Relaxed structures: Immm Rb2PtS2(001) on Cmcm La3TaO7(001)

3 cells of Rb2PtS2(001) on 2 of La3TaO7(001), with [010] along [010]; the film is strained by +3.7% and +2.2% in the plane and −1.4% along its normal. The learned potential PET-MAD placed the film on the substrate, for up to three pairs of terminations. DFT then relaxed up to 6 Å on each side of the interface, with the rest of the substrate held and the rest of the film rigid, and the same atoms of each slab alone.

The interface (30 La, 70 O, 15 Pt, 30 Rb, 30 S and 10 Ta atoms), relaxed in r2SCAN+rVV10:
185
Lattice="-4.2081 6.2433 0 -9.2628 -6.2433 0 0 0 56" pbc="T T F"
O -9.532 -3.408 6.984
O -9.265 1.31 6.973
O -2.53 1.31 6.973
O -7.004 2.835 6.984
La -13.352 -0.172 7.275
La -6.617 -0.172 7.275
O -6.568 -2.549 7.401
O -11.167 -1.118 7.408
O -4.432 -1.118 7.408
Ta -8.837 3.112 7.386
Ta -2.101 3.112 7.386
O -4.041 3.694 7.401
La -8.291 -3.019 8.998
La -10.086 0.312 8.996
La -3.351 0.312 8.996
La -5.764 3.225 8.998
O -8.174 -5.349 9.074
O -7.965 -0.669 9.068
O -1.229 -0.669 9.068
O -5.647 0.894 9.074
O -8.587 2.718 9.193
O -1.851 2.718 9.193
O -6.55 -2.727 10.839
O -11.006 -1.199 10.834
O -4.271 -1.199 10.834
O -4.023 3.517 10.839
La -6.71 -0.038 11.084
Ta -8.818 3.091 11.138
Ta -2.082 3.091 11.138
La -4.183 6.205 11.084
O -9.42 -3.518 11.336
O -9.203 1.169 11.342
O -2.468 1.169 11.342
O -6.893 2.725 11.336
La -7.574 -3.288 13.024
O -4.904 -2.717 13.024
O -7.83 -0.97 13.024
La -10.108 -0.456 13.024
La -3.373 -0.456 13.024
O -12.161 0.651 13.024
O -5.425 0.651 13.024
La -5.047 2.955 13.024
O -2.377 3.527 13.024
O -5.303 5.273 13.024
O -9.432 -3.503 14.695
O -9.212 1.186 14.695
O -2.477 1.186 14.695
O -6.905 2.741 14.695
Ta -4.631 -3.122 14.961
La -6.736 0 14.961
La 0 0 14.961
Ta -2.104 3.122 14.961
O -6.566 -2.741 15.228
O -10.994 -1.186 15.228
O -4.259 -1.185 15.228
O -4.039 3.503 15.228
O -8.168 -5.273 16.899
La -8.424 -2.955 16.899
O -8.046 -0.651 16.899
O -1.31 -0.651 16.899
La -10.098 0.456 16.899
La -3.362 0.456 16.899
O -5.641 0.97 16.899
O -8.567 2.717 16.899
O -1.831 2.717 16.899
La -5.897 3.288 16.899
O -6.566 -2.741 18.569
O -10.994 -1.186 18.569
O -4.259 -1.185 18.569
O -4.039 3.503 18.569
Ta -4.631 -3.122 18.836
La -6.736 0 18.836
La 0 0 18.836
Ta -2.104 3.122 18.836
O -9.432 -3.503 19.103
O -9.212 1.186 19.103
O -2.477 1.186 19.103
O -6.905 2.741 19.103
La -10.082 -0.51 20.721
La -5.013 2.973 20.738
O -5.346 5.284 20.736
La -7.561 -3.306 20.814
O -4.937 -2.709 20.771
O -7.758 -0.988 20.82
La -3.395 -0.436 20.818
O -12.152 0.654 20.757
O -5.426 0.671 20.776
O -2.402 3.539 20.761
O -9.093 1.134 22.256
O -6.851 2.774 22.363
O -9.455 -3.285 22.454
O -2.496 1.279 22.55
Ta -11.379 -3.067 22.742
La -6.768 0.125 22.713
Ta -8.808 3.139 22.704
La -4.233 6.184 22.706
O -11.105 -1.048 22.922
O -4.384 -1.226 22.992
O -4.072 3.632 22.989
O -6.503 -3.119 23.197
La -10.143 0.657 24.243
O -8.167 -5.227 24.473
O -8.222 -0.772 24.455
O -1.489 -0.741 24.517
O -8.354 2.532 24.531
La -5.995 3.256 24.508
O -11.077 -3.328 24.664
O -5.243 1.127 24.66
La -8.67 -3.045 24.804
La -2.96 0.847 25.038
Rb -5.508 -1.492 25.593
Rb -12.358 -1.278 26.194
Rb -8.037 0.858 26.742
S -7.325 -4.742 27.89
S -9.052 -2.24 27.934
Pt -9.749 -4.55 27.96
S -2.876 1.921 28.008
S -1.217 -0.576 28.125
Pt -6.665 -2.474 28.267
Pt -3.577 -0.38 28.26
S -4.263 -2.661 28.417
S -5.92 -0.207 28.6
Rb -11.841 -1.412 29.877
Rb -5.619 2.776 29.866
Rb -8.82 0.64 30.035
Rb -8.239 -3.527 31.058
Rb -2.058 0.665 31.119
Rb -5.098 -1.485 31.351
S -11.013 -2.705 32.963
S -7.925 -0.624 32.963
Pt -10.317 -0.404 32.959
S -12.709 -0.183 32.96
S -4.838 1.457 32.963
Pt -7.229 1.677 32.959
S -9.622 1.898 32.96
Pt -4.142 3.758 32.959
S -6.534 3.979 32.96
Rb -8.216 -3.525 34.787
Rb -5.129 -1.443 34.787
Rb -2.041 0.638 34.787
Rb -11.861 -1.44 35.963
Rb -8.774 0.641 35.963
Rb -5.686 2.722 35.963
S -7.365 -4.786 37.791
Pt -9.757 -4.567 37.787
S -4.277 -2.705 37.791
Pt -6.669 -2.485 37.787
S -9.062 -2.264 37.788
S -1.19 -0.624 37.791
Pt -3.582 -0.404 37.787
S -5.974 -0.183 37.788
S -2.886 1.898 37.788
Rb -11.864 -1.443 39.614
Rb -8.777 0.638 39.614
Rb -5.689 2.719 39.614
Rb -8.213 -3.521 40.791
Rb -5.126 -1.44 40.791
Rb -2.038 0.641 40.791
S -11.013 -2.705 42.618
S -7.925 -0.624 42.618
Pt -10.317 -0.404 42.615
S -12.709 -0.183 42.615
S -4.838 1.457 42.618
Pt -7.229 1.677 42.615
S -9.622 1.898 42.615
Pt -4.142 3.758 42.615
S -6.534 3.979 42.615
Rb -8.215 -3.526 44.479
Rb -5.128 -1.445 44.479
Rb -2.04 0.636 44.479
Rb -11.863 -1.439 45.561
Rb -8.775 0.642 45.561
Rb -5.687 2.723 45.561
S -7.366 -4.784 47.506
Pt -9.757 -4.567 47.493
S -4.278 -2.702 47.506
Pt -6.67 -2.486 47.493
S -9.06 -2.268 47.501
S -1.19 -0.621 47.506
Pt -3.582 -0.405 47.493
S -5.973 -0.187 47.501
S -2.885 1.894 47.501
Rb -11.855 -1.446 49.055
Rb -8.767 0.635 49.055
Rb -5.68 2.716 49.055

The strained slab of Immm Rb2PtS2(001) alone (15 Pt, 30 Rb and 30 S atoms), relaxed in r2SCAN+rVV10:
75
Lattice="-4.2081 6.2433 0 -9.2628 -6.2433 0 0 0 38.4" pbc="T T F"
Rb -4.635 -1.107 7.448
Rb -12.088 -1.587 8.538
Rb -8.71 0.687 8.633
S -7.371 -4.787 9.986
Pt -6.679 -2.484 10.024
S -9.073 -2.261 9.986
Pt -9.768 -4.566 10.061
S -4.29 -2.71 10.134
S -1.208 -0.597 10.146
S -5.992 -0.184 10.134
S -2.877 1.88 10.145
Pt -3.572 -0.389 10.21
Rb -5.683 2.728 11.783
Rb -11.861 -1.437 11.998
Rb -8.782 0.639 12.03
Rb -8.227 -3.526 13.038
Rb -5.128 -1.439 13.128
Rb -2.028 0.652 13.141
S -11.015 -2.699 14.932
S -7.927 -0.618 14.932
Pt -10.319 -0.399 14.929
S -12.711 -0.177 14.93
S -4.839 1.463 14.932
Pt -7.231 1.682 14.929
S -9.624 1.904 14.93
Pt -4.144 3.763 14.929
S -6.536 3.985 14.93
Rb -8.218 -3.519 16.756
Rb -5.131 -1.438 16.756
Rb -2.043 0.643 16.756
Rb -11.863 -1.435 17.933
Rb -8.775 0.647 17.933
Rb -5.688 2.728 17.933
S -7.367 -4.78 19.76
Pt -9.758 -4.561 19.756
S -4.279 -2.699 19.76
Pt -6.671 -2.48 19.756
S -9.063 -2.259 19.757
S -1.192 -0.618 19.76
Pt -3.583 -0.399 19.756
S -5.976 -0.177 19.757
S -2.888 1.904 19.757
Rb -11.866 -1.438 21.584
Rb -8.778 0.643 21.584
Rb -5.691 2.724 21.584
Rb -8.215 -3.516 22.76
Rb -5.127 -1.435 22.76
Rb -2.04 0.647 22.76
S -11.015 -2.699 24.587
S -7.927 -0.618 24.587
Pt -10.319 -0.399 24.584
S -12.711 -0.177 24.585
S -4.839 1.463 24.587
Pt -7.231 1.682 24.584
S -9.624 1.904 24.585
Pt -4.144 3.763 24.584
S -6.536 3.985 24.585
Rb -8.217 -3.52 26.448
Rb -5.129 -1.439 26.448
Rb -2.042 0.642 26.448
Rb -11.864 -1.434 27.53
Rb -8.777 0.647 27.53
Rb -5.689 2.728 27.53
S -7.367 -4.778 29.476
Pt -9.759 -4.562 29.462
S -4.28 -2.697 29.476
Pt -6.671 -2.481 29.462
S -9.062 -2.263 29.47
S -1.192 -0.616 29.476
Pt -3.584 -0.4 29.462
S -5.974 -0.182 29.47
S -2.887 1.899 29.47
Rb -11.857 -1.44 31.024
Rb -8.769 0.641 31.024
Rb -5.681 2.722 31.024

The interface (30 La, 70 O, 15 Pt, 30 Rb, 30 S and 10 Ta atoms), relaxed in r2SCAN+rVV10:
185
Lattice="-4.2081 6.2433 0 -9.2628 -6.2433 0 0 0 56" pbc="T T F"
O -7.96 -5.176 7.046
O -8.208 -0.805 7.049
O -1.473 -0.805 7.049
O -5.433 1.067 7.046
O -8.528 2.657 7.014
O -1.793 2.657 7.014
La -8.605 -3.038 7.097
La -9.952 0.588 7.089
La -3.217 0.588 7.089
La -6.077 3.206 7.097
O -6.591 -2.692 8.58
O -11.026 -1.144 8.578
O -4.291 -1.144 8.578
O -4.063 3.551 8.58
Ta -4.654 -3.089 8.847
La -13.363 -0.158 8.782
La -6.628 -0.158 8.782
Ta -2.127 3.154 8.847
O -9.451 -3.385 9.218
O -9.322 1.249 9.213
O -2.587 1.249 9.213
O -6.924 2.858 9.218
La -7.554 -3.319 10.83
O -4.929 -2.681 10.82
O -7.805 -0.982 10.784
La -10.088 -0.487 10.831
La -3.353 -0.487 10.831
O -12.157 0.623 10.789
O -5.421 0.623 10.789
La -5.027 2.925 10.83
O -2.401 3.562 10.82
O -5.278 5.261 10.784
O -9.432 -3.503 12.468
O -9.212 1.186 12.468
O -2.477 1.186 12.468
O -6.905 2.741 12.468
Ta -4.631 -3.122 12.735
La -6.736 0 12.735
La 0 0 12.735
Ta -2.104 3.122 12.735
O -6.566 -2.741 13.001
O -10.994 -1.186 13.001
O -4.259 -1.185 13.001
O -4.039 3.503 13.001
O -8.168 -5.273 14.672
La -8.424 -2.955 14.672
O -8.046 -0.651 14.672
O -1.31 -0.651 14.672
La -10.098 0.456 14.672
La -3.362 0.456 14.672
O -5.641 0.97 14.672
O -8.567 2.717 14.672
O -1.831 2.717 14.672
La -5.897 3.288 14.672
O -6.566 -2.741 16.342
O -10.994 -1.186 16.342
O -4.259 -1.185 16.342
O -4.039 3.503 16.342
Ta -4.631 -3.122 16.609
La -6.736 0 16.609
La 0 0 16.609
Ta -2.104 3.122 16.609
O -9.432 -3.503 16.876
O -9.212 1.186 16.876
O -2.477 1.186 16.876
O -6.905 2.741 16.876
La -7.574 -3.288 18.546
O -4.904 -2.717 18.546
O -7.83 -0.97 18.546
La -10.108 -0.456 18.546
La -3.373 -0.456 18.546
O -12.161 0.651 18.546
O -5.425 0.651 18.546
La -5.047 2.955 18.546
O -2.377 3.527 18.546
O -5.303 5.273 18.546
O -9.414 -3.613 20.233
O -2.468 1.145 20.246
O -6.9 2.831 20.178
O -9.218 1.198 20.271
Ta -11.353 -3.13 20.424
La -6.687 -0.099 20.517
La -0.069 0.085 20.478
Ta -8.823 3.103 20.489
O -6.57 -2.701 20.736
O -3.994 3.531 20.733
O -10.841 -1.281 20.785
O -4.309 -1.149 20.758
O -5.619 0.999 22.424
O -1.861 2.617 22.364
O -8.502 2.808 22.41
La -5.839 3.312 22.409
O -8.194 -5.366 22.451
La -8.341 -3.002 22.495
O -7.945 -0.67 22.548
O -1.294 -0.608 22.528
La -3.398 0.337 22.529
La -10.068 0.452 22.583
O -6.507 -3.313 23.964
O -11.124 -1.141 24.105
Ta -2.165 3.148 24.111
O -4.048 3.71 24.05
O -4.623 -1.24 24.271
La -13.28 -0.218 24.317
La -6.792 0.359 24.368
Ta -8.818 3.065 24.355
O -6.894 2.727 24.452
O -9.592 -3.434 24.624
O -8.919 1.083 24.556
O -2.667 1.374 24.673
Rb -7.687 -2.533 26.349
Rb -3.976 -0.108 26.564
Rb -10.496 -4.408 26.997
S -8.743 2.977 27.248
S -7.037 0.489 27.748
Pt -9.435 0.719 27.814
Pt -6.357 2.801 27.813
S -11.81 0.887 27.856
S -5.601 5.06 27.884
Pt -12.507 -1.384 28.084
S -10.116 -1.514 28.307
S -4.035 2.606 28.331
Rb -7.301 -2.365 29.822
Rb -4.299 -0.292 29.905
Rb -10.493 -4.338 30.103
Rb -7.884 1.762 30.774
Rb -11.057 -0.158 31.045
Rb -4.906 3.999 31.066
S -9.63 -5.632 32.893
S -6.542 -3.551 32.893
Pt -8.934 -3.331 32.889
S -11.327 -3.11 32.89
S -3.455 -1.47 32.893
Pt -5.847 -1.25 32.889
S -8.239 -1.029 32.89
Pt -2.759 0.831 32.889
S -5.151 1.052 32.89
Rb -11.042 -0.208 34.717
Rb -7.954 1.873 34.717
Rb -4.867 3.954 34.717
Rb -10.478 -4.367 35.893
Rb -7.391 -2.286 35.893
Rb -4.303 -0.205 35.893
S -10.19 -1.47 37.721
Pt -12.582 -1.25 37.717
S -7.103 0.612 37.721
Pt -9.495 0.831 37.717
S -11.887 1.052 37.718
S -4.015 2.693 37.721
Pt -6.407 2.912 37.717
S -8.799 3.133 37.718
S -5.712 5.214 37.718
Rb -10.482 -4.371 39.544
Rb -7.394 -2.289 39.544
Rb -4.306 -0.208 39.544
Rb -11.039 -0.205 40.721
Rb -7.951 1.876 40.721
Rb -4.863 3.957 40.721
S -9.63 -5.632 42.548
S -6.542 -3.551 42.548
Pt -8.934 -3.331 42.545
S -11.327 -3.11 42.545
S -3.455 -1.47 42.548
Pt -5.847 -1.25 42.545
S -8.239 -1.029 42.545
Pt -2.759 0.831 42.545
S -5.151 1.052 42.545
Rb -11.04 -0.21 44.409
Rb -7.953 1.872 44.409
Rb -4.865 3.953 44.409
Rb -10.48 -4.366 45.491
Rb -7.392 -2.285 45.491
Rb -4.304 -0.204 45.491
S -10.191 -1.467 47.436
Pt -12.582 -1.251 47.423
S -7.103 0.614 47.436
Pt -9.495 0.83 47.423
S -11.886 1.048 47.43
S -4.016 2.695 47.436
Pt -6.407 2.911 47.423
S -8.798 3.129 47.43
S -5.71 5.21 47.43
Rb -10.472 -4.373 48.985
Rb -7.384 -2.292 48.985
Rb -4.297 -0.211 48.985
